Orthorhombic Ba3SnBr2 from first principles

This crystal was modelled from Ba3SiCl2 (Immm; itself a constructed crystal) by replacing Cl by Br, then replacing Si by Sn.

The geometry is from r2SCAN (VASP, 520 eV cutoff) under symmetry constraints. Single-point runs followed with TASK (VASP). Values from PBEsol (VASP) and the machine-learned potential PET-OMat-S follow a separate relaxation.

Computing times, on virtual CPUs of a shared Intel Xeon server
Method | k-points | One run
r2SCAN (VASP) | 8×8×8 | 4 min on 12 CPUs
PBEsol (VASP) | 8×8×8 | 3 min on 4 CPUs
TASK (VASP) | 8×8×8 | 29 min on 4 CPUs
HSE06 (VASP) | 8×8×8 | 74 min on 16 CPUs
PET-OMat-S | n/a | under 1 s on 1 CPU
One run is the wall time to compute the 6-atom cell from scratch, at fixed geometry with those k-points, plus any analysis of its bands, orbitals and charges, which differs between methods. HSE06 (VASP) takes its exact exchange from every second k-point along each axis.

The formation energy's elemental references include the Br2 molecule. TASK is a meta-GGA for band gaps, whose exchange depends strongly on the kinetic energy density, with LDA correlation. The density of states is a broadened average over interpolated bands, and can be 20% or more from the value at the Fermi level itself.

The crystal is orthorhombic (Immm). Its primitive cell in extended XYZ format, in Å:
6
Lattice="-5.0354 0 0 0 6.8699 0 2.5177 -3.4349 -7.245" pbc="T T T"
Sn 0 3.435 0
Br 0 3.435 -4.816
Br -2.518 0 -2.429
Ba 0 0 0
Ba -2.518 3.435 -2.289
Ba 0 0 -4.956

Property | r2SCAN | PBEsol | PET-OMat-S | TASK
Band gap (eV) | 0.00 | 0.00 | n/a | 0.59
Formation energy (eV/atom) | −1.697 | −1.498 | −1.466 | n/a
Volume per atom (Å³) | 41.77 | 38.89 | 42.52 | n/a
Bulk modulus (GPa) | n/a | n/a | 17 | n/a
Density of states at E_F (states/eV per atom) | 0.15 | 0.33 | n/a | n/a

It has no band gap in r2SCAN, and the states at the Fermi level are mainly Sn p and Ba d.

At 0 K, PET-OMat-S finds no imaginary vibration in a supercell of 48 atoms.